Relaxed structures from a DFT study of Hf(OtBu)4 adsorbed on 4H-SiC(0001), with one OH on each top Si atom

They can include metastable forms and reference structures, such as a clean host or a free molecule. Learned potentials proposed many of the starting structures, and made any amorphous part.

A slab (C104H80HfO26Si88), relaxed in r2SCAN+rVV10 with the first 66 atoms held:
299
Lattice="14.0911 0 0 -4.026 12.7843 0 0 0 35" pbc="T T F"
H 0 0 5
H 3.02 0.581 5
H 6.039 1.162 5
H 9.059 1.743 5
H 12.078 2.324 5
H 1.007 2.905 5
H 4.026 3.486 5
H 7.046 4.067 5
H 10.065 4.649 5
H -1.006 5.23 5
H 2.013 5.811 5
H 5.033 6.392 5
H 8.052 6.973 5
H 11.072 7.554 5
H 0 8.135 5
H 3.02 8.716 5
H 6.039 9.297 5
H 9.059 9.879 5
H -2.013 10.46 5
H 1.007 11.041 5
H 4.026 11.622 5
H 7.046 12.203 5
C 0 0 6.098
C 3.019 0.581 6.098
C 6.039 1.162 6.098
C 9.059 1.743 6.098
C 12.078 2.324 6.098
C 1.006 2.906 6.098
C 4.026 3.487 6.098
C 7.045 4.068 6.098
C 10.065 4.649 6.098
C -1.006 5.23 6.098
C 2.013 5.811 6.098
C 5.032 6.392 6.098
C 8.052 6.973 6.098
C 11.072 7.554 6.098
C 0 8.136 6.098
C 3.019 8.717 6.098
C 6.039 9.298 6.098
C 9.059 9.879 6.098
C -2.013 10.46 6.098
C 1.006 11.041 6.098
C 4.026 11.622 6.098
C 7.045 12.203 6.098
Si 9.394 0 6.729
Si 12.414 0.581 6.729
Si 1.342 1.162 6.729
Si 4.362 1.743 6.729
Si 7.381 2.324 6.729
Si 10.4 2.906 6.729
Si -0.671 3.487 6.729
Si 2.349 4.068 6.729
Si 5.368 4.649 6.729
Si 8.387 5.23 6.729
Si 11.407 5.811 6.729
Si 0.336 6.392 6.729
Si 3.355 6.973 6.729
Si 6.375 7.554 6.729
Si 9.394 8.136 6.729
Si -1.677 8.717 6.729
Si 1.342 9.298 6.729
Si 4.362 9.879 6.729
Si 7.381 10.46 6.729
Si 10.4 11.041 6.729
Si -0.671 11.622 6.729
Si 2.349 12.203 6.729
C 9.395 0 8.617
C 12.413 0.582 8.617
C 1.343 1.162 8.617
C 4.361 1.744 8.617
C 7.382 2.324 8.617
C 10.4 2.907 8.617
C -0.67 3.486 8.617
C 2.348 4.069 8.617
C 5.369 4.649 8.617
C 8.387 5.231 8.617
C 11.408 5.811 8.617
C 0.335 6.393 8.617
C 3.356 6.973 8.617
C 6.374 7.555 8.617
C 9.395 8.135 8.617
C -1.678 8.718 8.617
C 1.343 9.297 8.617
C 4.361 9.88 8.617
C 7.382 10.459 8.617
C 10.4 11.042 8.617
C -0.67 11.622 8.617
C 2.348 12.204 8.617
Si -0.001 0.002 9.245
Si 3.021 0.58 9.245
Si 6.038 1.164 9.245
Si 9.059 1.743 9.246
Si 12.077 2.325 9.245
Si 1.008 2.905 9.245
Si 4.025 3.488 9.246
Si 7.046 4.067 9.246
Si 10.064 4.65 9.245
Si -1.006 5.229 9.245
Si 2.012 5.812 9.246
Si 5.034 6.391 9.246
Si 8.051 6.974 9.246
Si 11.072 7.553 9.245
Si -0.001 8.136 9.245
Si 3.021 8.715 9.245
Si 6.038 9.299 9.246
Si 9.059 9.878 9.245
Si -2.014 10.461 9.245
Si 1.008 11.04 9.245
Si 4.025 11.623 9.245
Si 7.046 12.202 9.245
C -0.002 0.004 11.128
C 3.023 0.578 11.128
C 6.037 1.166 11.129
C 9.062 1.741 11.129
C 12.076 2.327 11.128
C 1.01 2.902 11.128
C 4.024 3.49 11.129
C 7.049 4.065 11.129
C 10.063 4.652 11.129
C -1.003 5.227 11.128
C 2.011 5.814 11.129
C 5.036 6.389 11.129
C 8.051 6.976 11.129
C 11.075 7.551 11.129
C -0.002 8.138 11.127
C 3.023 8.713 11.129
C 6.037 9.301 11.129
C 9.062 9.876 11.128
C -2.015 10.463 11.127
C 1.01 11.038 11.128
C 4.025 11.626 11.128
C 7.049 12.2 11.128
Si 7.713 0.586 11.764
Si 10.741 1.158 11.764
Si -0.339 1.748 11.764
Si 2.688 2.32 11.764
Si 5.7 2.91 11.765
Si 8.727 3.482 11.765
Si 11.739 4.072 11.762
Si 0.676 4.644 11.763
Si 3.688 5.234 11.764
Si 6.715 5.806 11.765
Si 9.727 6.397 11.765
Si -1.338 6.969 11.763
Si 1.674 7.559 11.764
Si 4.701 8.131 11.765
Si 7.713 8.72 11.764
Si 10.741 9.293 11.763
Si -0.339 9.883 11.761
Si 2.69 10.455 11.762
Si 5.7 11.045 11.765
Si 8.727 11.618 11.762
Si -2.352 12.208 11.763
Si 0.675 12.78 11.763
C 7.703 0.59 13.656
C 10.743 1.147 13.655
C -0.349 1.752 13.656
C 2.691 2.309 13.656
C 5.69 2.914 13.657
C 8.73 3.471 13.657
C 11.728 4.075 13.652
C 0.679 4.633 13.654
C 3.677 5.238 13.655
C 6.717 5.795 13.657
C 9.717 6.401 13.659
C -1.335 6.958 13.654
C 1.663 7.564 13.657
C 4.704 8.12 13.658
C 7.702 8.724 13.654
C 10.743 9.283 13.655
C -0.35 9.886 13.652
C 2.693 10.444 13.653
C 5.69 11.049 13.657
C 8.73 11.608 13.653
C -2.363 12.212 13.654
C 0.678 12.77 13.654
Si 14.07 0.006 14.263
Si 3.023 0.56 14.263
Si 6.018 1.168 14.265
Si 9.063 1.721 14.265
Si 12.057 2.331 14.264
Si 1.011 2.885 14.266
Si 4.005 3.493 14.265
Si 7.05 4.046 14.266
Si 10.046 4.655 14.266
Si -1.003 5.207 14.259
Si 1.993 5.818 14.265
Si 5.037 6.37 14.266
Si 8.032 6.98 14.268
Si 11.077 7.534 14.265
Si -0.022 8.143 14.264
Si 3.023 8.695 14.266
Si 6.019 9.304 14.267
Si 9.061 9.858 14.259
Si -2.033 10.467 14.263
Si 1.011 11.019 14.255
Si 4.006 11.629 14.265
Si 7.05 12.182 14.264
O 2.983 0.434 15.911
O 5.893 1.158 15.915
O 9.034 1.596 15.914
O 11.933 2.326 15.914
O 0.985 2.764 15.916
O 3.878 3.482 15.914
O 7.02 3.92 15.915
O 9.92 4.634 15.915
O -1.046 5.073 15.904
O 1.869 5.804 15.911
O 5.007 6.245 15.915
O 7.906 6.962 15.916
O 11.057 7.418 15.915
O -0.159 8.132 15.914
O 2.989 8.574 15.915
O 5.894 9.296 15.916
O 9.014 9.734 15.904
O -2.152 10.46 15.912
O 0.979 10.891 15.9
O 3.879 11.62 15.914
O 7.027 12.064 15.915
O 9.915 12.774 15.912
H 3.819 0.677 16.339
H 0.225 0.78 16.331
H 9.875 1.849 16.325
H 6.254 1.961 16.322
H 1.833 3.009 16.321
H 12.288 3.136 16.314
H 7.861 4.172 16.327
H 4.238 4.283 16.326
H -0.219 5.33 16.343
H 10.3 5.418 16.341
H 5.85 6.492 16.327
H 2.229 6.6 16.332
H -2.19 7.684 16.316
H 8.286 7.747 16.341
H 3.824 8.832 16.335
H 0.189 8.935 16.332
H 9.831 10.015 16.344
H 6.265 10.094 16.323
H 1.811 11.149 16.327
H -1.808 11.273 16.317
H 7.872 12.321 16.317
H 4.242 12.423 16.321
H -0.174 11.583 17.982
H 0.084 6.578 18.094
H 9.88 8.23 18.207
H 1.646 9.789 18.191
H 10.683 10.654 18.22
H 11.722 5.99 18.284
H 0.531 4.879 18.392
H 8.99 11.165 18.397
H 8.194 8.702 18.506
H 12.086 4.291 18.624
H 4.908 0.032 18.685
H 2.737 11.032 18.832
C 0.304 5.838 18.867
C 9.891 10.874 18.941
C 0.162 12.028 18.918
C 9.15 8.471 18.984
C 11.953 5.276 19.078
C 1.976 10.294 19.1
H 1.193 6.169 19.409
H -0.697 12.474 19.424
H 9.021 7.592 19.619
H 10.218 11.717 19.553
H 11.107 5.235 19.766
C -0.879 5.714 19.823
H 2.433 9.549 19.755
C 9.636 9.652 19.82
C 0.789 10.952 19.8
O -0.188 9.956 20.027
O -1.122 6.983 20.387
O 10.855 9.29 20.432
H 7.673 10.286 20.494
H -0.368 3.74 20.568
Hf -1.443 8.8 20.912
C 8.631 9.981 20.92
C -0.56 4.743 20.955
H 1.982 12.299 21.015
C 1.214 11.534 21.144
H 0.323 5.081 21.501
H 9.01 10.793 21.542
H 8.468 9.108 21.553
H 0.355 11.986 21.646
H -1.398 4.692 21.653
H 1.61 10.746 21.787
O -1.219 8.979 22.808
H -0.468 6.905 24.24
H 11.855 6.962 24.176
C -1.288 8.902 24.215
H 10.662 9.183 24.223
H 0.855 9.046 24.428
H -2.5 10.683 24.36
H 0.016 10.604 24.463
C -1.35 7.43 24.611
C -2.544 9.638 24.672
C -0.037 9.563 24.785
H -1.394 7.315 25.696
H -2.647 9.603 25.758
H -0.043 9.535 25.877

A slab (C104H80HfO26Si88), relaxed in r2SCAN+rVV10 with the first 66 atoms held:
299
Lattice="14.0911 0 0 -4.026 12.7843 0 0 0 35" pbc="T T F"
H 0 0 5
H 3.02 0.581 5
H 6.039 1.162 5
H 9.059 1.743 5
H 12.078 2.324 5
H 1.007 2.905 5
H 4.026 3.486 5
H 7.046 4.067 5
H 10.065 4.649 5
H -1.006 5.23 5
H 2.013 5.811 5
H 5.033 6.392 5
H 8.052 6.973 5
H 11.072 7.554 5
H 0 8.135 5
H 3.02 8.716 5
H 6.039 9.297 5
H 9.059 9.879 5
H -2.013 10.46 5
H 1.007 11.041 5
H 4.026 11.622 5
H 7.046 12.203 5
C 0 0 6.098
C 3.019 0.581 6.098
C 6.039 1.162 6.098
C 9.059 1.743 6.098
C 12.078 2.324 6.098
C 1.006 2.906 6.098
C 4.026 3.487 6.098
C 7.045 4.068 6.098
C 10.065 4.649 6.098
C -1.006 5.23 6.098
C 2.013 5.811 6.098
C 5.032 6.392 6.098
C 8.052 6.973 6.098
C 11.072 7.554 6.098
C 0 8.136 6.098
C 3.019 8.717 6.098
C 6.039 9.298 6.098
C 9.059 9.879 6.098
C -2.013 10.46 6.098
C 1.006 11.041 6.098
C 4.026 11.622 6.098
C 7.045 12.203 6.098
Si 9.394 0 6.729
Si 12.414 0.581 6.729
Si 1.342 1.162 6.729
Si 4.362 1.743 6.729
Si 7.381 2.324 6.729
Si 10.4 2.906 6.729
Si -0.671 3.487 6.729
Si 2.349 4.068 6.729
Si 5.368 4.649 6.729
Si 8.387 5.23 6.729
Si 11.407 5.811 6.729
Si 0.336 6.392 6.729
Si 3.355 6.973 6.729
Si 6.375 7.554 6.729
Si 9.394 8.136 6.729
Si -1.677 8.717 6.729
Si 1.342 9.298 6.729
Si 4.362 9.879 6.729
Si 7.381 10.46 6.729
Si 10.4 11.041 6.729
Si -0.671 11.622 6.729
Si 2.349 12.203 6.729
C 9.394 -0.001 8.617
C 12.413 0.582 8.617
C 1.343 1.161 8.617
C 4.361 1.744 8.617
C 7.381 2.324 8.617
C 10.4 2.906 8.617
C -0.67 3.486 8.617
C 2.348 4.069 8.617
C 5.369 4.648 8.617
C 8.387 5.231 8.617
C 11.408 5.81 8.617
C 0.335 6.393 8.617
C 3.356 6.972 8.617
C 6.374 7.555 8.617
C 9.394 8.135 8.617
C -1.678 8.717 8.617
C 1.343 9.297 8.617
C 4.361 9.88 8.617
C 7.381 10.459 8.617
C 10.4 11.042 8.617
C -0.67 11.621 8.617
C 2.348 12.204 8.617
Si -0.001 0.001 9.245
Si 3.02 0.58 9.245
Si 6.038 1.163 9.246
Si 9.059 1.742 9.245
Si 12.077 2.325 9.245
Si 1.007 2.904 9.245
Si 4.025 3.488 9.246
Si 7.046 4.066 9.246
Si 10.064 4.649 9.245
Si -1.006 5.229 9.245
Si 2.012 5.812 9.246
Si 5.033 6.391 9.246
Si 8.05 6.974 9.245
Si 11.072 7.553 9.245
Si -0.001 8.136 9.246
Si 3.02 8.715 9.246
Si 6.038 9.298 9.246
Si 9.059 9.877 9.245
Si -2.014 10.46 9.245
Si 1.007 11.039 9.246
Si 4.025 11.623 9.246
Si 7.046 12.202 9.245
C 14.089 0.003 11.128
C 3.023 0.577 11.129
C 6.037 1.165 11.129
C 9.061 1.74 11.129
C 12.076 2.327 11.128
C 1.01 2.902 11.128
C 4.024 3.489 11.129
C 7.048 4.064 11.129
C 10.063 4.651 11.128
C -1.003 5.226 11.129
C 2.011 5.814 11.129
C 5.035 6.388 11.129
C 8.049 6.976 11.129
C 11.075 7.55 11.128
C -0.002 8.138 11.129
C 3.023 8.713 11.129
C 6.037 9.3 11.129
C 9.061 9.875 11.129
C -2.015 10.462 11.128
C 1.01 11.037 11.129
C 4.023 11.624 11.129
C 7.048 12.199 11.128
Si 7.713 0.585 11.765
Si 10.74 1.157 11.762
Si -0.34 1.747 11.763
Si 2.688 2.319 11.764
Si 5.7 2.909 11.765
Si 8.727 3.481 11.764
Si 11.739 4.072 11.764
Si 0.675 4.643 11.765
Si 3.686 5.233 11.765
Si 6.714 5.806 11.765
Si 9.725 6.395 11.762
Si -1.338 6.968 11.763
Si 1.674 7.558 11.765
Si 4.701 8.13 11.765
Si 7.713 8.72 11.765
Si 10.74 9.292 11.762
Si -0.34 9.883 11.765
Si 2.688 10.454 11.765
Si 5.699 11.044 11.764
Si 8.727 11.617 11.763
Si -2.353 12.206 11.762
Si 0.676 12.779 11.763
C 7.703 0.588 13.657
C 10.742 1.147 13.653
C -0.35 1.751 13.653
C 2.69 2.308 13.656
C 5.689 2.913 13.657
C 8.729 3.47 13.656
C 11.729 4.075 13.656
C 0.677 4.632 13.657
C 3.676 5.237 13.657
C 6.716 5.795 13.656
C 9.714 6.398 13.651
C -1.335 6.957 13.654
C 1.663 7.562 13.656
C 4.703 8.118 13.656
C 7.703 8.724 13.659
C 10.742 9.281 13.653
C -0.351 9.887 13.657
C 2.69 10.443 13.658
C 5.689 11.047 13.654
C 8.73 11.606 13.654
C -2.363 12.21 13.653
C 0.679 12.768 13.654
Si 14.07 0.007 14.262
Si 3.024 0.557 14.258
Si 6.018 1.167 14.266
Si 9.062 1.721 14.265
Si 12.057 2.329 14.263
Si 1.01 2.882 14.265
Si 4.004 3.491 14.267
Si 7.049 4.045 14.266
Si 10.044 4.655 14.263
Si -1.003 5.208 14.266
Si 1.991 5.817 14.266
Si 5.036 6.369 14.266
Si 8.032 6.978 14.266
Si 11.074 7.53 14.257
Si -0.021 8.141 14.266
Si 3.023 8.693 14.266
Si 6.018 9.302 14.267
Si 9.063 9.857 14.265
Si -2.036 10.465 14.264
Si 1.01 11.018 14.266
Si 4.006 11.627 14.267
Si 7.048 12.181 14.26
O 13.952 0.003 15.911
O 2.992 0.428 15.904
O 5.892 1.158 15.916
O 9.039 1.602 15.915
O 11.93 2.314 15.913
O 0.972 2.754 15.913
O 3.878 3.481 15.916
O 7.02 3.92 15.915
O 9.923 4.65 15.913
O -1.03 5.087 15.916
O 1.863 5.806 15.915
O 5.006 6.244 15.915
O 7.905 6.955 15.915
O 11.029 7.396 15.901
O -0.148 8.127 15.913
O 2.994 8.569 15.915
O 5.885 9.28 15.914
O 9.044 9.745 15.915
O -2.175 10.454 15.914
O 0.977 10.896 15.915
O 3.882 11.62 15.916
O 7.002 12.06 15.905
H 3.828 0.67 16.33
H 0.19 0.824 16.312
H 9.884 1.856 16.318
H 6.254 1.96 16.323
H 1.812 2.988 16.337
H 12.301 3.108 16.329
H 7.859 4.176 16.327
H 4.238 4.283 16.325
H -0.183 5.334 16.322
H 10.284 5.46 16.309
H 5.846 6.498 16.328
H 2.224 6.608 16.326
H -2.237 7.653 16.342
H 8.294 7.731 16.346
H 3.839 8.812 16.326
H 0.215 8.923 16.333
H 9.89 10.008 16.314
H 6.261 10.063 16.347
H 1.814 11.149 16.334
H -1.836 11.263 16.329
H 7.822 12.333 16.343
H 4.25 12.42 16.322
H 1.667 0.816 18.054
H 7.676 10.337 18.138
H -1.927 8.668 18.217
H -0.543 11.818 18.197
H -1.671 6.908 18.336
H 9.66 8.319 18.264
H 8.77 12.636 18.256
H 11.178 0.571 18.431
H 6.053 11.005 18.426
H 9.813 6.565 18.452
H 2.751 2.034 18.741
H 4.603 0.234 18.864
C -1.816 7.829 18.908
C 6.962 10.637 18.91
C 12.024 0.143 18.974
C 2.028 1.252 18.986
C 9.779 7.514 18.992
C -0.196 12.288 19.119
H 1.186 1.706 19.513
H -0.921 8.003 19.509
H 6.709 9.759 19.507
H 12.446 0.913 19.624
H 8.908 7.51 19.651
H 0.251 11.515 19.748
C 11.049 7.732 19.812
C 7.574 11.716 19.8
C 2.665 0.167 19.85
O -2.341 11.963 20.097
H 11.341 5.65 20.348
O 8.726 11.177 20.412
O 10.922 8.955 20.506
H 5.69 12.557 20.47
C 11.223 6.618 20.839
C 6.597 12.125 20.897
H 3.889 1.507 21.041
Hf 10.518 10.775 20.972
C 3.125 0.741 21.186
H 10.353 6.574 21.495
H -1.984 6.809 21.45
H 6.32 11.255 21.495
H 11.085 0.078 21.555
H 2.281 1.188 21.715
H -0.486 12.733 21.813
O -3.437 10.991 22.874
H 10.008 8.728 24.076
H 8.363 10.638 24.127
H -2.353 9.044 24.277
C 10.51 10.82 24.269
H 8.935 12.292 24.391
C 10.74 9.348 24.598
C 9.098 11.246 24.658
H -1.538 11.402 24.652
H -2.693 12.742 24.684
C -2.542 11.697 24.96
H 10.648 9.165 25.67
H 8.935 11.131 25.732
H -2.615 11.609 26.045

A slab (C104H80HfO26Si88), relaxed in r2SCAN+rVV10 with the first 66 atoms held:
299
Lattice="14.0911 0 0 -4.026 12.7843 0 0 0 35" pbc="T T F"
H 0 0 5
H 3.02 0.581 5
H 6.039 1.162 5
H 9.059 1.743 5
H 12.078 2.324 5
H 1.007 2.905 5
H 4.026 3.486 5
H 7.046 4.067 5
H 10.065 4.649 5
H -1.006 5.23 5
H 2.013 5.811 5
H 5.033 6.392 5
H 8.052 6.973 5
H 11.072 7.554 5
H 0 8.135 5
H 3.02 8.716 5
H 6.039 9.297 5
H 9.059 9.879 5
H -2.013 10.46 5
H 1.007 11.041 5
H 4.026 11.622 5
H 7.046 12.203 5
C 0 0 6.098
C 3.019 0.581 6.098
C 6.039 1.162 6.098
C 9.059 1.743 6.098
C 12.078 2.324 6.098
C 1.006 2.906 6.098
C 4.026 3.487 6.098
C 7.045 4.068 6.098
C 10.065 4.649 6.098
C -1.006 5.23 6.098
C 2.013 5.811 6.098
C 5.032 6.392 6.098
C 8.052 6.973 6.098
C 11.072 7.554 6.098
C 0 8.136 6.098
C 3.019 8.717 6.098
C 6.039 9.298 6.098
C 9.059 9.879 6.098
C -2.013 10.46 6.098
C 1.006 11.041 6.098
C 4.026 11.622 6.098
C 7.045 12.203 6.098
Si 9.394 0 6.729
Si 12.414 0.581 6.729
Si 1.342 1.162 6.729
Si 4.362 1.743 6.729
Si 7.381 2.324 6.729
Si 10.4 2.906 6.729
Si -0.671 3.487 6.729
Si 2.349 4.068 6.729
Si 5.368 4.649 6.729
Si 8.387 5.23 6.729
Si 11.407 5.811 6.729
Si 0.336 6.392 6.729
Si 3.355 6.973 6.729
Si 6.375 7.554 6.729
Si 9.394 8.136 6.729
Si -1.677 8.717 6.729
Si 1.342 9.298 6.729
Si 4.362 9.879 6.729
Si 7.381 10.46 6.729
Si 10.4 11.041 6.729
Si -0.671 11.622 6.729
Si 2.349 12.203 6.729
C 9.395 -0.001 8.617
C 12.413 0.582 8.617
C 1.343 1.161 8.617
C 4.361 1.744 8.617
C 7.382 2.324 8.617
C 10.4 2.906 8.617
C -0.67 3.486 8.617
C 2.348 4.068 8.617
C 5.369 4.648 8.617
C 8.387 5.231 8.617
C 11.408 5.81 8.617
C 0.335 6.393 8.617
C 3.356 6.972 8.617
C 6.374 7.555 8.617
C 9.395 8.135 8.617
C -1.678 8.717 8.617
C 1.343 9.297 8.617
C 4.361 9.88 8.617
C 7.382 10.459 8.617
C 10.4 11.042 8.617
C -0.671 11.621 8.617
C 2.348 12.204 8.617
Si -0.002 0.001 9.246
Si 3.02 0.58 9.245
Si 6.038 1.163 9.245
Si 9.06 1.742 9.245
Si 12.077 2.325 9.246
Si 1.007 2.904 9.246
Si 4.025 3.488 9.246
Si 7.046 4.066 9.246
Si 10.064 4.65 9.245
Si -1.006 5.229 9.246
Si 2.012 5.811 9.246
Si 5.033 6.391 9.246
Si 8.051 6.974 9.245
Si 11.072 7.553 9.246
Si -0.001 8.136 9.245
Si 3.02 8.715 9.245
Si 6.038 9.299 9.245
Si 9.059 9.877 9.246
Si -2.014 10.461 9.245
Si 1.007 11.04 9.245
Si 4.025 11.623 9.245
Si 7.046 12.202 9.246
C 14.088 0.003 11.129
C 3.023 0.578 11.128
C 6.037 1.165 11.128
C 9.062 1.74 11.129
C 12.076 2.327 11.13
C 1.01 2.902 11.129
C 4.024 3.49 11.129
C 7.049 4.064 11.129
C 10.063 4.651 11.128
C -1.003 5.226 11.129
C 2.011 5.813 11.129
C 5.036 6.388 11.129
C 8.049 6.976 11.128
C 11.075 7.551 11.129
C -0.002 8.138 11.128
C 3.023 8.713 11.128
C 6.037 9.3 11.128
C 9.062 9.875 11.129
C -2.015 10.462 11.128
C 1.01 11.038 11.127
C 4.024 11.625 11.128
C 7.049 12.2 11.129
Si 7.713 0.585 11.763
Si 10.741 1.157 11.765
Si -0.339 1.747 11.765
Si 2.688 2.32 11.764
Si 5.7 2.909 11.764
Si 8.727 3.481 11.764
Si 11.739 4.072 11.765
Si 0.675 4.643 11.765
Si 3.687 5.234 11.765
Si 6.714 5.806 11.765
Si 9.725 6.395 11.762
Si -1.337 6.968 11.764
Si 1.673 7.557 11.763
Si 4.702 8.13 11.764
Si 7.713 8.72 11.764
Si 10.74 9.292 11.765
Si -0.339 9.883 11.763
Si 2.688 10.455 11.762
Si 5.7 11.045 11.764
Si 8.727 11.617 11.765
Si -2.353 12.207 11.762
Si 0.675 12.779 11.762
C 7.703 0.588 13.654
C 10.743 1.146 13.656
C -0.349 1.75 13.658
C 2.691 2.309 13.656
C 5.69 2.913 13.656
C 8.73 3.47 13.656
C 11.729 4.076 13.657
C 0.677 4.632 13.657
C 3.676 5.237 13.658
C 6.716 5.795 13.657
C 9.714 6.399 13.652
C -1.334 6.957 13.657
C 1.663 7.561 13.654
C 4.705 8.119 13.655
C 7.703 8.724 13.656
C 10.743 9.281 13.658
C -0.349 9.887 13.654
C 2.69 10.444 13.652
C 5.689 11.049 13.656
C 8.73 11.605 13.657
C -2.363 12.211 13.651
C 0.678 12.769 13.653
Si 14.071 0.005 14.265
Si 3.023 0.558 14.259
Si 6.019 1.168 14.264
Si 9.062 1.72 14.265
Si 12.057 2.33 14.267
Si 1.01 2.883 14.267
Si 4.006 3.491 14.267
Si 7.05 4.045 14.266
Si 10.043 4.655 14.264
Si -1.002 5.207 14.267
Si 1.992 5.817 14.267
Si 5.036 6.37 14.266
Si 8.031 6.979 14.264
Si 11.075 7.529 14.261
Si -0.019 8.143 14.265
Si 3.023 8.694 14.258
Si 6.018 9.303 14.266
Si 9.063 9.856 14.267
Si -2.032 10.467 14.263
Si 1.011 11.02 14.262
Si 4.005 11.627 14.263
Si 7.049 12.18 14.266
O 2.98 0.429 15.905
O 5.896 1.15 15.911
O 9.034 1.597 15.914
O 11.928 2.32 15.915
O 0.984 2.76 15.916
O 3.88 3.479 15.917
O 7.023 3.923 15.915
O 9.915 4.652 15.914
O -1.035 5.086 15.916
O 1.861 5.798 15.914
O 5.009 6.247 15.917
O 7.906 6.975 15.915
O 11.031 7.391 15.906
O -0.141 8.142 15.914
O 2.985 8.569 15.902
O 5.894 9.295 15.915
O 9.023 9.727 15.915
O -2.149 10.467 15.912
O 0.985 10.902 15.912
O 3.873 11.612 15.912
O 7.02 12.057 15.915
O 9.919 12.77 15.914
H 3.814 0.664 16.341
H 0.233 0.773 16.335
H 9.878 1.84 16.324
H 6.265 1.943 16.331
H 1.825 3.023 16.324
H 12.292 3.119 16.328
H 7.868 4.167 16.323
H 4.248 4.278 16.326
H -0.195 5.337 16.333
H 10.269 5.464 16.311
H 5.854 6.495 16.324
H 2.233 6.584 16.344
H -2.228 7.628 16.344
H 8.257 7.787 16.315
H 3.809 8.843 16.334
H 0.211 8.952 16.318
H 9.856 9.976 16.345
H 6.258 10.097 16.323
H 1.829 11.166 16.315
H -1.804 11.284 16.307
H 7.862 12.302 16.327
H 4.237 12.407 16.331
H 1.669 7.723 18.16
H -2.819 9.254 18.156
H 2.723 10.028 18.151
H 0.504 12.379 18.157
H -1.109 7.379 18.269
H 4.266 1.343 18.379
H 9.932 8.118 18.39
H -1.961 11.844 18.445
H 11.678 6.19 18.47
H 3.26 7.008 18.5
H 1.732 0.797 18.564
H 4.323 9.379 18.56
C 4.444 0.395 18.896
C 10.665 8.742 18.907
C -1.746 6.874 19
C 2.36 7.432 18.954
C 3.375 9.733 18.974
C -2.034 12.687 19.136
H 5.394 0.469 19.43
H 10.137 9.493 19.498
H 1.881 6.665 19.566
H 3.574 10.612 19.59
H -1.102 6.288 19.659
C 11.559 7.9 19.813
C 2.698 8.65 19.81
H -2.836 12.475 19.846
C 3.315 0.085 19.874
O 1.49 9.179 20.311
O -1.611 8.764 20.442
H 2.944 2.14 20.465
H 10.006 6.527 20.453
O -0.401 11.66 20.533
H 4.524 7.831 20.65
C 3.198 1.183 20.926
C 10.733 7.211 20.895
C 3.577 8.253 20.992
Hf -0.146 9.833 21.066
H 4.144 1.294 21.459
H 10.198 7.954 21.488
H 2.422 0.927 21.65
H 11.386 6.644 21.56
H 3.065 7.509 21.605
H 3.787 9.125 21.613
O -0.058 9.739 22.984
H 2.231 10.621 23.974
H 0.242 12.165 23.959
C 0.183 10.041 24.342
H 2.018 8.905 24.357
H -1.359 11.552 24.397
C 1.682 9.915 24.6
C -0.291 11.467 24.607
H -0.267 8.028 24.975
H -1.663 9.116 24.969
C -0.598 9.044 25.193
H 1.92 10.12 25.646
H -0.118 11.753 25.646
H -0.45 9.239 26.257

The free adsorbate (C16H36HfO4), relaxed in r2SCAN+rVV10:
57
C16H36HfO4
Hf 0.03 -0.035 0.012
C 1.706 3.236 -1.977
C 2.264 2.146 -1.066
C 2.735 2.739 0.259
C 3.398 1.395 -1.756
O 1.226 1.227 -0.8
H 2.473 3.975 -2.218
H 1.343 2.796 -2.907
H 0.874 3.743 -1.487
H 1.907 3.246 0.757
H 3.541 3.458 0.104
H 3.096 1.946 0.916
H 3.768 0.598 -1.108
H 4.227 2.065 -1.991
H 3.04 0.945 -2.683
C -1.348 0.482 3.754
C 0.034 0 3.324
C 0.231 -1.469 3.683
C 1.126 0.861 3.953
O 0.13 0.13 1.922
H -2.121 -0.114 3.264
H -1.475 0.397 4.835
H -1.486 1.526 3.468
H 0.178 -1.62 4.763
H -0.542 -2.078 3.209
H 1.204 -1.814 3.33
H 2.108 0.523 3.619
H 1 1.902 3.653
H 1.089 0.804 5.042
C -3.899 1.184 0.014
C -2.923 0.908 -1.126
C -3.522 -0.082 -2.122
C -2.528 2.205 -1.826
O -1.761 0.326 -0.576
H -4.819 1.638 -0.359
H -4.151 0.253 0.523
H -3.445 1.861 0.739
H -3.757 -1.021 -1.619
H -2.807 -0.288 -2.92
H -4.436 0.315 -2.567
H -3.396 2.687 -2.28
H -2.083 2.897 -1.108
H -1.793 2.001 -2.607
C 1.876 -3.042 -2.027
C 0.647 -3.081 -1.123
C 0.816 -4.129 -0.027
C -0.615 -3.35 -1.937
O 0.517 -1.819 -0.505
H 2.023 -4 -2.53
H 1.758 -2.266 -2.785
H 2.766 -2.817 -1.439
H 0.929 -5.127 -0.454
H -0.055 -4.127 0.63
H 1.7 -3.904 0.572
H -0.565 -4.323 -2.43
H -0.74 -2.579 -2.7
H -1.491 -3.333 -1.286
